Relaxed structures from a DFT study of one Ni atom on free-standing pristine monolayer h-BN, at 6% biaxial tension

They can include metastable forms and reference structures, such as a clean host or a free molecule. Learned potentials proposed many of the starting structures, and made any amorphous part.

A slab (B36N36Ni, net moment 2 μB), relaxed in r2SCAN+rVV10:
73
Lattice="15.8962 0 0 -7.9481 13.7665 0 0 0 14" pbc="T T F"
N 14.57 0.765 6.097
N 1.345 0.761 6.213
N 3.981 0.763 6.21
N 6.623 0.764 6.21
N 9.265 0.764 6.21
N 11.901 0.761 6.212
B 2.658 1.528 6.211
B 5.301 1.529 6.21
B 7.944 1.53 6.21
B 10.586 1.528 6.211
N 0.006 3.079 6.213
N 2.653 3.062 6.213
N 5.299 3.059 6.211
N 7.946 3.059 6.211
N 10.592 3.062 6.214
N 13.239 3.079 6.212
B -1.325 3.836 6.208
B 1.328 3.833 6.211
B 3.975 3.825 6.211
B 6.622 3.824 6.211
B 9.271 3.825 6.212
B 11.917 3.833 6.212
N -1.325 5.362 6.208
N 1.327 5.361 6.21
N 3.974 5.355 6.211
N 6.623 5.354 6.212
N 9.271 5.355 6.212
N 11.919 5.361 6.211
B -2.651 6.123 6.209
B 0 6.123 6.208
B 2.65 6.121 6.21
B 5.298 6.118 6.211
B 7.947 6.118 6.211
B 10.595 6.121 6.211
N 2.648 7.648 6.21
N 5.297 7.647 6.211
N 7.948 7.647 6.212
N 10.597 7.648 6.21
N -2.65 7.651 6.209
N -0.001 7.651 6.209
B -3.974 8.413 6.209
B -1.325 8.414 6.209
B 1.323 8.413 6.209
B 3.972 8.41 6.21
B 6.623 8.411 6.212
B 9.274 8.41 6.21
N -3.972 9.941 6.209
N -1.325 9.942 6.209
N 1.322 9.941 6.209
N 3.969 9.937 6.21
N 6.623 9.938 6.214
N 9.277 9.937 6.21
B -5.296 10.704 6.208
B -2.649 10.706 6.209
B -0.002 10.707 6.208
B 2.645 10.704 6.208
B 5.292 10.699 6.211
B 7.954 10.699 6.211
N -5.292 12.233 6.207
N -2.648 12.235 6.209
N -0.003 12.235 6.209
N 2.642 12.233 6.207
N 5.284 12.221 6.213
N 7.961 12.221 6.213
B -6.614 12.996 6.208
B -3.97 13 6.208
B -1.326 13.001 6.209
B 1.319 13 6.208
B 3.963 12.996 6.208
B 0.025 1.544 6.255
B 13.219 1.545 6.25
B 6.623 12.971 6.254
Ni 14.574 0.764 7.903

A slab (B36N36Ni, net moment 2 μB), relaxed in r2SCAN+rVV10:
73
Lattice="15.8962 0 0 -7.9481 13.7665 0 0 0 14" pbc="T T F"
N 1.343 0.776 6.27
N 3.982 0.766 6.325
N 6.625 0.765 6.327
N 9.269 0.765 6.327
N 11.911 0.766 6.325
N 14.551 0.776 6.268
B 2.671 1.543 6.315
B 5.304 1.53 6.326
B 7.947 1.53 6.327
B 10.59 1.53 6.327
B 13.223 1.542 6.315
B -0.001 1.557 6.334
N -0.001 3.088 6.329
N 2.654 3.067 6.325
N 5.3 3.061 6.327
N 7.947 3.06 6.327
N 10.594 3.061 6.327
N 13.24 3.067 6.325
B -1.325 3.837 6.327
B 1.323 3.837 6.327
B 3.976 3.829 6.326
B 6.623 3.825 6.327
B 9.27 3.825 6.327
B 11.917 3.829 6.327
N -1.328 5.362 6.327
N 1.325 5.362 6.327
N 3.974 5.356 6.327
N 6.623 5.354 6.327
N 9.271 5.354 6.327
N 11.919 5.356 6.328
B -2.651 6.122 6.327
B -0.001 6.124 6.327
B 2.649 6.122 6.327
B 5.298 6.118 6.327
B 7.947 6.117 6.327
B 10.596 6.118 6.327
N -2.65 7.649 6.327
N 2.647 7.649 6.327
N 5.296 7.646 6.327
N 7.947 7.645 6.327
N 10.598 7.646 6.328
N -0.001 7.651 6.328
B -3.973 8.411 6.327
B -1.325 8.413 6.328
B 1.323 8.413 6.327
B 3.97 8.411 6.327
B 6.62 8.407 6.327
B 9.274 8.407 6.327
N -3.969 9.937 6.327
N -1.324 9.941 6.328
N 1.321 9.941 6.328
N 3.966 9.937 6.327
N 6.618 9.934 6.325
N 9.276 9.934 6.325
B -5.289 10.702 6.327
B -2.646 10.705 6.327
B -0.001 10.706 6.327
B 2.643 10.705 6.327
B 5.286 10.702 6.326
B 7.947 10.682 6.315
N -5.275 12.223 6.329
N -2.642 12.234 6.327
N -0.001 12.236 6.327
N 2.64 12.234 6.327
N 5.273 12.223 6.329
N 7.947 12.215 6.269
B -6.601 12.988 6.334
B -3.965 12.995 6.326
B -1.323 13.001 6.327
B 1.32 13.001 6.327
B 3.962 12.995 6.326
B 6.598 12.988 6.333
Ni 15.893 0 7.732

A slab (B36N36Ni, net moment 2 μB), relaxed in r2SCAN+rVV10:
73
Lattice="15.8962 0 0 -7.9481 13.7665 0 0 0 14" pbc="T T F"
N -0.001 3.037 6.097
N 1.336 0.728 6.21
N 3.98 0.74 6.204
N 6.624 0.742 6.206
N 9.269 0.742 6.206
N 11.914 0.74 6.204
N 14.557 0.728 6.21
B -0.001 1.478 6.25
B 2.658 1.503 6.205
B 5.302 1.507 6.205
B 7.947 1.508 6.206
B 10.591 1.507 6.205
B 13.235 1.503 6.205
N 2.669 3.034 6.21
N 5.305 3.037 6.207
N 7.947 3.037 6.207
N 10.589 3.037 6.207
N 13.225 3.034 6.21
B 3.983 3.802 6.208
B 6.625 3.803 6.207
B 9.269 3.803 6.207
B 11.911 3.802 6.208
N 3.977 5.335 6.21
N 6.624 5.333 6.208
N 9.27 5.333 6.208
N 11.917 5.335 6.21
N -1.333 5.352 6.209
N 1.331 5.352 6.209
B -2.655 6.107 6.208
B -0.001 6.109 6.204
B 2.652 6.107 6.208
B 5.299 6.098 6.208
B 7.947 6.098 6.208
B 10.595 6.098 6.208
N -2.653 7.634 6.207
N -0.001 7.635 6.204
N 2.651 7.634 6.207
N 5.298 7.628 6.208
N 7.947 7.627 6.208
N 10.595 7.628 6.208
B -3.977 8.394 6.207
B -1.327 8.397 6.205
B 1.325 8.397 6.205
B 3.974 8.394 6.207
B 6.622 8.392 6.208
B 9.271 8.392 6.208
N -3.975 9.922 6.207
N -1.326 9.924 6.205
N 1.323 9.924 6.205
N 3.972 9.922 6.207
N 6.622 9.92 6.208
N 9.272 9.92 6.208
B -5.299 10.684 6.207
B -2.65 10.687 6.206
B -0.001 10.688 6.205
B 2.648 10.687 6.206
B 5.296 10.684 6.207
B 7.947 10.685 6.208
N -5.295 12.21 6.207
N -2.648 12.215 6.206
N -0.001 12.216 6.205
N 2.646 12.215 6.206
N 5.293 12.21 6.207
N 7.947 12.211 6.21
B -6.619 12.973 6.208
B -3.972 12.977 6.205
B -1.325 12.98 6.205
B 1.322 12.98 6.205
B 3.969 12.977 6.205
B 6.616 12.973 6.208
B -1.353 3.818 6.253
B 1.35 3.818 6.253
Ni -0.001 3.05 7.903

A slab (B36N36Ni, net moment 2 μB), relaxed in r2SCAN+rVV10:
73
Lattice="15.8962 0 0 -7.9481 13.7665 0 0 0 14" pbc="T T F"
N 1.313 0.771 6.097
N 3.984 0.767 6.212
N 6.62 0.769 6.211
N 9.262 0.769 6.21
N 11.904 0.769 6.21
N 14.541 0.767 6.213
B 5.298 1.534 6.212
B 7.941 1.535 6.211
B 10.584 1.535 6.21
B 13.226 1.534 6.211
N -0.018 3.084 6.213
N 2.646 3.084 6.214
N 5.292 3.067 6.214
N 7.939 3.065 6.212
N 10.585 3.065 6.211
N 13.232 3.067 6.213
B -1.339 3.839 6.212
B 1.314 3.841 6.209
B 3.967 3.839 6.212
B 6.614 3.83 6.212
B 9.262 3.83 6.211
B 11.91 3.83 6.211
N -1.338 5.366 6.21
N 1.314 5.367 6.207
N 3.966 5.366 6.21
N 6.614 5.36 6.212
N 9.262 5.359 6.212
N 11.911 5.36 6.211
B -2.661 6.127 6.21
B -0.012 6.129 6.208
B 2.64 6.129 6.208
B 5.29 6.126 6.21
B 7.938 6.124 6.211
B 10.587 6.124 6.211
N -2.659 7.654 6.21
N -0.01 7.656 6.209
N 2.639 7.656 6.209
N 5.288 7.654 6.21
N 7.937 7.652 6.212
N 10.587 7.652 6.212
B -3.983 8.416 6.211
B -1.335 8.419 6.209
B 1.314 8.42 6.208
B 3.963 8.419 6.209
B 6.611 8.416 6.21
B 9.262 8.417 6.212
N -3.98 9.942 6.211
N -1.333 9.947 6.209
N 1.314 9.948 6.209
N 3.961 9.947 6.209
N 6.608 9.942 6.21
N 9.262 9.943 6.214
B -5.303 10.705 6.212
B -2.656 10.709 6.209
B -0.009 10.712 6.209
B 2.638 10.712 6.208
B 5.285 10.709 6.208
B 7.932 10.705 6.212
N -5.296 12.226 6.212
N -2.653 12.238 6.208
N -0.008 12.241 6.209
N 2.637 12.241 6.209
N 5.281 12.238 6.207
N 7.924 12.226 6.214
B -3.974 13.001 6.208
B -1.33 13.006 6.209
B 1.314 13.007 6.209
B 3.959 13.006 6.208
B 6.603 13.001 6.209
B -0.037 1.551 6.253
B 2.666 1.55 6.255
B -6.634 12.977 6.255
Ni 1.322 0.764 7.903

A slab (B36N36Ni, net moment 2 μB), relaxed in r2SCAN+rVV10:
73
Lattice="15.8962 0 0 -7.9481 13.7665 0 0 0 14" pbc="T T F"
Ni 0 0.001 6.268
N 1.344 0.777 7.732
N 3.984 0.767 7.678
N 6.627 0.766 7.676
N 9.27 0.766 7.676
N 11.913 0.766 7.677
N 14.553 0.777 7.731
B 2.672 1.543 7.687
B 5.305 1.531 7.677
B 7.948 1.531 7.676
B 10.592 1.531 7.676
B 13.225 1.543 7.687
B 0 1.558 7.667
N 0 3.089 7.673
N 2.655 3.068 7.678
N 5.302 3.062 7.676
N 7.948 3.061 7.676
N 10.595 3.062 7.676
N 13.242 3.068 7.677
B -1.324 3.838 7.676
B 1.324 3.838 7.676
B 3.978 3.83 7.677
B 6.625 3.826 7.676
B 9.272 3.825 7.676
B 11.919 3.83 7.676
N -1.326 5.363 7.676
N 1.327 5.363 7.676
N 3.976 5.357 7.676
N 6.624 5.354 7.676
N 9.273 5.354 7.676
N 11.921 5.357 7.675
B -2.65 6.123 7.676
B 0 6.125 7.676
B 2.65 6.123 7.677
B 5.299 6.119 7.676
B 7.948 6.118 7.676
B 10.598 6.119 7.676
N -2.648 7.65 7.676
N 2.649 7.65 7.677
N 5.298 7.646 7.676
N 7.948 7.646 7.676
N 10.599 7.646 7.675
N 0 7.652 7.676
B -3.971 8.411 7.676
B -1.324 8.414 7.676
B 1.324 8.414 7.677
B 3.972 8.411 7.677
B 6.621 8.408 7.676
B 9.276 8.408 7.676
N -3.967 9.938 7.676
N -1.322 9.942 7.676
N 1.323 9.942 7.676
N 3.968 9.938 7.676
N 6.62 9.935 7.677
N 9.277 9.935 7.677
B -5.287 10.702 7.676
B -2.644 10.705 7.676
B 0 10.707 7.677
B 2.645 10.705 7.676
B 5.288 10.702 7.676
B 7.948 10.683 7.687
N -5.274 12.224 7.673
N -2.641 12.235 7.676
N 0 12.237 7.677
N 2.642 12.235 7.676
N 5.274 12.224 7.674
N 7.948 12.216 7.731
B -6.599 12.989 7.667
B -3.963 12.996 7.676
B -1.321 13.001 7.677
B 1.322 13.001 7.677
B 3.964 12.996 7.676
B 6.6 12.989 7.668

A slab (B36N36Ni, net moment 2 μB), relaxed in r2SCAN+rVV10:
73
Lattice="15.8962 0 0 -7.9481 13.7665 0 0 0 14" pbc="T T F"
Ni 0.017 0.011 6.997
N 14.177 0.72 6.994
N 4.057 0.792 7.004
N 6.64 0.777 7.005
N 9.22 0.775 7.004
N 11.775 0.786 7.002
N 1.499 1.161 6.999
B 7.935 1.549 7.005
B 5.348 1.556 7.005
B 10.515 1.551 7.004
B 13.076 1.601 7
B 2.813 1.673 7.003
B 0.366 1.901 7.001
N 5.344 3.098 7.005
N 7.955 3.075 7.005
N 10.575 3.08 7.005
N 13.216 3.118 7.003
N 2.757 3.207 7.005
N 0.059 3.28 7.004
B 6.651 3.847 7.006
B 9.274 3.837 7.005
B -1.329 3.904 7.004
B 4.05 3.916 7.005
B 11.909 3.855 7.004
B 1.422 3.982 7.005
N -1.309 5.402 7.005
N 4.026 5.425 7.006
N 6.65 5.37 7.006
N 9.29 5.353 7.006
N 11.937 5.363 7.005
N 1.382 5.459 7.005
B -2.632 6.13 7.005
B 7.97 6.114 7.006
B 10.622 6.099 7.005
B 0.03 6.17 7.005
B 2.703 6.189 7.005
B 5.338 6.15 7.005
N -2.61 7.637 7.005
N 7.975 7.619 7.005
N 10.649 7.598 7.005
N 0.024 7.675 7.005
N 2.674 7.689 7.005
N 5.318 7.658 7.005
B 9.33 8.332 7.004
B -3.924 8.362 7.005
B -1.299 8.416 7.005
B 1.343 8.435 7.005
B 3.99 8.423 7.005
B 6.638 8.387 7.004
N 9.362 9.806 7.002
N -3.895 9.871 7.004
N -1.297 9.939 7.005
N 3.959 9.933 7.003
N 6.622 9.888 7.002
N 1.324 9.951 7.005
B 8.006 10.524 7
B -5.195 10.575 7.003
B -2.604 10.686 7.005
B 0.006 10.714 7.005
B 2.624 10.709 7.004
B 5.266 10.665 7.002
N 8.219 11.919 6.995
N -5.121 12.106 7.001
N -2.6 12.23 7.004
N -0.014 12.239 7.005
N 2.564 12.235 7.003
N 5.113 12.179 6.999
B -6.469 12.53 6.998
B -3.887 12.996 7.003
B -1.307 13.012 7.005
B 1.271 13.014 7.004
B 3.823 13.008 7.001
B 6.153 13.134 6.997
